Relaxed surfaces of Fe6GeB2 (C2/m)

Miller indices refer to the conventional cell with roughly a = 5.8 Å, b = 5.7 Å, c = 11.1 Å, beta = 97.6°. A slab's termination, or an adsorbate's site, needn't be the most stable one. Unless it was free, the lattice is the bulk crystal's, which may come from another functional.

A (110) slab (12 B, 36 Fe and 6 Ge atoms, net moment 88.1 μB), relaxed in r2SCAN:
54
Lattice="4.0927 0 0 1.0434 11.0965 0 0 0 25.2518" pbc="T T F"
B 3.955 5.541 7.11
Fe 1.851 6.187 7.246
Ge 1.882 8.968 7.232
Fe 3.924 7.589 7.362
Fe 3.931 10.359 7.527
Fe 0.843 0.699 7.743
Fe 2.888 2.209 7.814
B 2.88 4.382 7.776
Fe 0.818 3.768 7.938
B 1.888 5.239 9.075
Fe 3.913 5.94 9.228
Fe 1.879 7.4 9.324
Fe 3.924 8.839 9.511
Fe 1.879 10.217 9.532
Ge 2.882 0.53 9.718
Fe 0.83 2.038 9.793
Fe 2.883 3.529 9.937
B 0.84 4.187 10.03
B 3.896 5.058 11.155
Fe 1.849 5.721 11.225
Fe 3.903 7.191 11.396
Ge 1.864 8.64 11.468
Fe 3.912 10.058 11.642
Fe 0.817 0.381 11.703
Fe 2.857 1.836 11.842
Fe 0.809 3.315 11.991
B 2.855 3.968 12.063
B 1.817 4.863 13.189
Fe 3.863 5.516 13.26
Fe 1.816 6.995 13.41
Fe 3.855 8.45 13.549
Fe 1.804 9.869 13.609
Ge 2.809 0.191 13.784
Fe 0.77 1.64 13.856
Fe 2.824 3.11 14.027
B 0.777 3.773 14.096
B 3.833 4.644 15.222
Fe 1.79 5.302 15.315
Fe 3.842 6.793 15.459
Ge 1.791 8.301 15.534
Fe 3.837 9.71 15.719
Fe 1.793 11.088 15.741
Fe 2.793 1.431 15.928
Fe 0.76 2.891 16.024
B 2.785 3.592 16.177
Fe 3.855 5.063 17.314
Fe 1.785 6.622 17.437
B 1.793 4.449 17.476
Fe 3.83 8.132 17.509
Fe 1.785 9.568 17.724
Fe 0.748 1.242 17.89
Fe 2.822 2.644 18.006
Ge 3.835 10.959 18.02
B 0.718 3.29 18.142

A (110) slab (12 B, 36 Fe and 6 Ge atoms, net moment 88.4 μB), relaxed in r2SCAN:
54
Lattice="4.0927 0 0 1.0434 11.0965 0 0 0 25.2548" pbc="T T F"
B 1.944 5.645 7.079
Fe 3.921 6.295 7.214
Fe 1.909 7.756 7.294
Ge 2.909 1.001 7.524
Fe 3.957 9.255 7.526
Fe 1.905 10.678 7.535
B 0.87 4.504 7.757
Fe 0.865 2.379 7.872
Fe 2.895 3.879 7.951
B 3.967 5.388 9.062
Fe 1.897 6.097 9.198
Fe 3.952 7.566 9.307
Ge 1.909 9.041 9.47
Fe 3.954 10.478 9.57
Fe 0.863 0.751 9.744
Fe 2.908 2.209 9.807
Fe 0.871 3.685 9.959
B 2.919 4.352 10.022
B 1.886 5.233 11.147
Fe 3.931 5.892 11.206
Fe 1.892 7.375 11.347
Fe 3.938 8.834 11.479
Fe 1.893 10.24 11.64
Ge 2.895 0.597 11.722
Fe 0.846 2.028 11.884
Fe 2.893 3.496 12.007
B 0.846 4.153 12.07
B 3.904 5.055 13.185
Fe 1.857 5.713 13.247
Fe 3.904 7.181 13.371
Ge 1.855 8.612 13.533
Fe 3.9 10.065 13.615
Fe 0.812 0.375 13.776
Fe 2.858 1.833 13.908
Fe 0.819 3.317 14.048
B 2.864 3.976 14.107
B 1.831 4.856 15.233
Fe 3.879 5.523 15.296
Fe 1.842 6.999 15.448
Fe 3.887 8.458 15.511
Fe 1.839 9.827 15.684
Ge 2.841 0.167 15.784
Fe 0.798 1.643 15.948
Fe 2.853 3.111 16.057
B 0.783 3.82 16.192
Fe 1.855 5.329 17.304
Fe 3.885 6.83 17.383
B 3.88 4.705 17.498
Ge 1.841 8.208 17.731
Fe 3.888 9.627 17.72
Fe 1.836 11.05 17.729
Fe 2.841 1.453 17.961
Fe 0.829 2.913 18.041
B 2.806 3.563 18.176

A (001) slab (8 B, 24 Fe and 4 Ge atoms, net moment 59.4 μB), relaxed in r2SCAN:
36
Lattice="4.0927 0 0 0.1545 8.184 0 0 0 25.1891" pbc="T T F"
Fe 3.062 0.593 7.415
Fe 1.159 7.405 7.416
Ge 3.199 6.242 7.607
Fe 1.024 1.305 8.542
Ge 3.112 3.016 8.54
Fe 1.141 5.009 8.461
Fe 1.159 7.148 9.83
Fe 3.079 0.932 9.918
Fe 3.177 5.145 9.907
Fe 1.076 3.153 10.002
Fe 1.042 1.015 11.425
Fe 3.125 3.074 11.444
Fe 1.123 5.127 11.456
Fe 3.207 7.153 11.461
B 3.088 1.014 12.088
B 1.083 3.077 12.123
B 3.174 5.119 12.109
B 1.153 7.161 12.077
B 0.038 2.039 13.067
B 2.125 4.102 13.101
B 0.122 6.139 13.112
B 2.194 8.181 13.08
Fe 2.089 2.042 13.746
Fe 2.161 6.147 13.729
Fe 4.244 8.173 13.733
Fe 0.079 4.101 13.764
Fe 0.045 1.962 15.187
Fe 2.134 4.183 15.272
Fe 2.191 8.155 15.282
Fe 0.116 6.152 15.359
Ge 2.101 2.1 16.649
Fe 0.096 3.811 16.647
Fe 4.073 0.107 16.729
Ge 2.168 7.058 17.583
Fe 2.151 4.523 17.774
Fe 0.116 5.895 17.773

A (11-1) slab (12 B, 36 Fe and 6 Ge atoms, net moment 88.7 μB), relaxed in r2SCAN with the first 20 atoms held:
54
Lattice="4.0927 0 0 0.9662 11.4672 0 0 0 25.7242" pbc="T T F"
B 3.978 7.442 10.769
Ge 2.973 2.739 11.013
Fe 0.926 1.368 11.393
Fe 2.973 0.004 11.772
B 2.936 6.762 12.019
Fe 0.889 6.117 12.197
Fe 1.893 10.063 12.164
Fe 2.934 4.689 12.594
Fe 3.938 8.634 12.56
B 1.891 7.989 12.739
Fe 0.888 3.28 12.986
Fe 2.935 1.916 13.365
Ge 0.889 0.545 13.744
B 0.849 7.309 13.989
Fe 3.9 10.61 14.134
Fe 2.897 6.662 14.169
Fe 1.853 9.185 14.531
Fe 0.85 5.237 14.566
B 3.901 8.537 14.711
Ge 2.895 3.834 14.956
Ge 2.98 1.621 7.162
Fe 0.935 0.191 7.359
Fe 3.954 10.419 7.991
B 3 5.628 8.087
Fe 1.913 8.975 8.239
Fe 0.889 5.013 8.317
Fe 2.972 3.622 8.607
B 1.925 6.856 8.582
Fe 3.953 7.497 8.641
Fe 0.934 2.164 8.976
Fe 2.983 0.841 9.471
Ge 1.908 10.947 9.814
B 0.927 6.237 10.006
Fe 3.956 9.501 10.197
Fe 2.952 5.555 10.252
Fe 0.922 4.138 10.594
Fe 1.925 8.063 10.575
Fe 0.854 2.44 15.348
Fe 2.907 1.122 15.684
B 2.865 7.859 15.96
Fe 1.829 11.19 16.1
Fe 0.831 7.243 16.155
Fe 3.884 9.756 16.437
Fe 2.889 5.749 16.715
B 1.815 9.103 16.696
Fe 0.849 4.306 16.843
Fe 2.902 3.013 17.418
Ge 0.864 1.651 17.845
Fe 2.916 0.267 17.989
Fe 2.897 7.93 18.047
B 0.833 8.492 18.155
Fe 0.829 6.313 18.311
Fe 1.854 10.369 18.345
B 3.859 9.761 18.597

A (111) slab (12 B, 36 Fe and 6 Ge atoms, net moment 89.4 μB), relaxed in r2SCAN:
54
Lattice="4.0927 0 0 1.1207 12.1761 0 0 0 24.7168" pbc="T T F"
Ge 2.026 9.634 7.23
Fe 0.948 2.11 7.268
B 2.016 5.525 7.483
Fe 4.074 11.019 7.594
Fe 2.976 3.65 7.783
B 0.945 4.22 7.762
Fe 4.014 6.098 7.815
Fe 2.002 7.419 8.314
Fe 2.034 12.093 8.44
Fe 2.97 1.341 8.763
Fe 4.06 8.804 8.884
B 4.052 4.613 9.298
Fe 0.947 2.708 9.551
Fe 1.982 5.243 9.651
Fe 2.021 9.99 9.655
B 3 3.289 9.835
Ge 4.073 11.341 10.131
Fe 4.04 6.583 10.183
Fe 0.91 0.468 10.798
Ge 1.998 7.842 10.84
B 1.972 3.744 11.188
Fe 2.97 1.818 11.396
Fe 4.047 9.168 11.414
Fe 4.014 4.35 11.457
B 0.926 2.415 11.686
Fe 1.977 5.689 12.108
Fe 2 10.452 12.057
Fe 4.048 11.785 12.609
Fe 4.025 7.022 12.66
B 3.978 2.884 13.031
Fe 0.89 0.948 13.26
Fe 1.935 3.481 13.321
Fe 1.979 8.307 13.303
B 2.933 1.555 13.529
Fe 3.994 4.831 13.918
Ge 4.027 9.633 13.877
Fe 1.985 10.892 14.534
Ge 1.952 6.133 14.586
B 1.904 2.01 14.882
Fe 2.923 0.055 15.066
Fe 4.004 7.485 15.062
Fe 3.957 2.591 15.166
B 0.853 0.685 15.419
Fe 1.965 8.67 15.833
Fe 1.935 3.958 15.954
Fe 3.991 5.382 16.277
Fe 4.024 10.056 16.403
Fe 1.928 1.649 16.934
Fe 2.011 11.376 16.901
B 3.959 1.078 16.955
Fe 1.951 6.456 17.122
B 4.009 11.95 17.234
Fe 3.957 3.188 17.449
Ge 3.999 7.841 17.487

A (112) slab (16 B, 48 Fe and 8 Ge atoms, net moment 117.7 μB), relaxed in r2SCAN:
72
Lattice="4.0927 0 0 1.1979 14.383 0 0 0 27.7432" pbc="T T F"
Fe 0.94 1.545 7.258
Fe 2.114 13.563 7.803
Fe 2.975 2.837 8.186
B 0.944 3.4 8.315
B 2.025 4.72 8.365
Ge 4.151 12.291 8.471
Fe 2.973 0.369 8.575
Fe 2.097 11.037 8.672
Fe 4.021 5.195 8.83
Ge 2.071 8.626 9.034
Fe 0.943 1.468 9.637
Fe 2.013 6.318 9.642
Fe 4.125 10.05 9.808
B 4.05 3.378 9.89
B 2.996 1.961 10.066
Fe 2.104 13.285 10.149
Fe 1.979 3.887 10.387
Fe 4.081 7.502 10.495
Fe 2.075 10.855 11.01
Fe 2.964 0.122 11.173
Fe 4.044 5.038 11.26
B 1.959 2.026 11.482
Fe 2.039 8.485 11.509
B 0.92 0.591 11.581
Fe 4.124 12.056 11.665
Fe 4.007 2.541 11.891
Ge 2.005 6.11 12.176
Ge 4.095 9.611 12.365
Fe 2.083 13.158 12.73
Fe 1.969 3.678 12.867
B 3.973 0.694 13.007
Fe 4.055 7.195 13.061
B 4.126 13.667 13.154
Fe 2.049 10.68 13.401
Fe 1.921 1.207 13.461
Fe 4.016 4.802 13.765
Fe 2.009 8.246 13.978
Fe 3.976 2.368 14.342
Fe 4.104 11.841 14.283
B 3.097 13.764 14.589
Fe 1.97 5.853 14.682
B 2.052 12.353 14.737
Fe 4.056 9.369 14.876
Fe 5.14 14.273 15.013
Ge 1.93 3.437 15.378
Ge 4.02 6.937 15.567
Fe 2.018 10.506 15.852
Fe 1.901 0.992 16.078
Fe 3.987 4.563 16.235
B 5.105 12.457 16.163
B 4.066 11.021 16.261
Fe 1.982 8.009 16.483
Fe 3.061 12.926 16.571
Fe 3.95 2.193 16.734
Fe 1.944 5.546 17.248
Fe 4.046 9.16 17.356
Fe 5.119 14.146 17.595
B 3.029 11.087 17.677
Fe 1.901 2.998 17.935
B 1.975 9.67 17.853
Fe 4.012 6.73 18.101
Fe 0.99 11.579 18.106
Ge 3.954 4.422 18.709
Fe 2.004 7.853 18.913
Fe 3.928 2.011 19.072
Fe 3.052 12.679 19.169
Ge 1.874 0.756 19.272
B 4 8.327 19.378
B 0.989 9.648 19.429
Fe 3.05 10.211 19.557
Fe 5.109 13.868 19.94
Fe 0.993 11.503 20.485

A (012) slab (24 B, 72 Fe and 12 Ge atoms, net moment 179.9 μB), relaxed in r2SCAN:
108
Lattice="5.8424 0 0 1.4619 15.9235 0 0 0 24.7996" pbc="T T F"
B 2.921 2.58 7.206
B 5.844 2.555 7.213
Fe 1.429 6.766 7.232
Fe 4.415 6.768 7.232
Ge 5.846 8.827 7.161
Fe 1.447 10.861 7.34
Fe 4.399 10.856 7.339
Ge 5.841 12.866 7.259
Fe 5.842 4.747 7.426
Fe 2.922 8.855 7.416
B 1.46 3.269 7.522
B 4.384 3.269 7.51
Fe 2.923 4.783 7.486
Fe 2.925 12.821 7.515
Fe 1.474 14.872 7.563
Fe 4.369 14.872 7.569
Fe 1.462 1.138 7.722
Fe 4.381 1.147 7.727
B 2.921 0.492 9.107
B 5.843 0.496 9.109
Ge 2.922 6.757 9.3
Fe 5.843 6.774 9.313
Fe 1.451 8.776 9.29
Fe 4.394 8.775 9.288
Fe 2.919 2.649 9.393
Fe 5.845 2.657 9.409
Fe 1.458 4.704 9.39
Fe 4.386 4.702 9.388
Ge 2.924 10.795 9.393
Fe 5.844 10.781 9.394
Fe 1.438 12.833 9.455
Fe 4.408 12.833 9.455
Fe 2.923 14.901 9.592
Fe 5.845 14.907 9.604
B 1.461 1.165 9.864
B 4.382 1.168 9.862
B 1.463 14.284 11.061
B 4.383 14.282 11.06
Fe 2.919 0.535 11.32
Fe 5.843 0.534 11.318
Fe 1.464 6.661 11.336
Fe 4.38 6.663 11.336
Fe 2.922 8.691 11.316
Ge 5.843 8.7 11.301
Fe 2.923 4.64 11.439
Ge 5.842 4.633 11.427
Fe 1.467 10.733 11.42
Fe 4.379 10.732 11.42
Fe 1.465 2.595 11.453
Fe 4.379 2.594 11.453
Fe 2.923 12.785 11.542
Fe 5.846 12.786 11.547
B 2.923 14.956 11.786
B 5.844 14.957 11.79
B 1.463 12.172 13.014
B 4.384 12.172 13.01
Fe 1.459 8.61 13.346
Fe 4.387 8.611 13.346
Fe 1.462 14.344 13.258
Fe 4.382 14.343 13.253
Fe 1.457 0.472 13.38
Fe 4.387 0.474 13.379
Ge 2.925 6.572 13.373
Fe 5.843 6.566 13.361
Ge 2.923 2.506 13.499
Fe 5.844 2.515 13.483
Fe 1.459 4.544 13.463
Fe 4.386 4.543 13.464
Fe 2.923 10.671 13.482
Fe 5.847 10.671 13.479
B 2.923 12.845 13.739
B 5.845 12.847 13.739
B 1.463 10.041 14.936
B 4.384 10.038 14.937
Fe 1.463 12.228 15.207
Fe 4.383 12.222 15.196
Fe 2.947 14.296 15.344
Fe 5.82 14.296 15.344
Fe 2.922 0.424 15.406
Ge 5.843 0.411 15.407
Fe 1.466 6.502 15.409
Fe 4.38 6.503 15.412
Fe 2.921 8.548 15.391
Fe 5.847 8.556 15.406
Fe 1.472 2.43 15.509
Fe 4.373 2.43 15.511
Fe 2.923 4.431 15.486
Ge 5.844 4.448 15.499
B 2.923 10.71 15.691
B 5.845 10.713 15.692
Fe 1.461 10.067 17.078
Fe 4.385 10.058 17.072
Fe 2.912 12.257 17.236
Fe 5.859 12.257 17.23
Fe 5.844 6.422 17.314
B 1.464 7.936 17.278
B 4.382 7.936 17.29
Fe 1.461 14.308 17.285
Fe 5.844 2.35 17.383
Fe 2.924 6.458 17.373
Fe 1.477 0.345 17.46
Fe 4.367 0.349 17.461
Ge 4.388 14.263 17.54
Ge 2.92 2.378 17.638
Fe 1.495 4.44 17.568
Fe 4.351 4.438 17.567
B 5.845 8.625 17.593
B 2.922 8.65 17.586
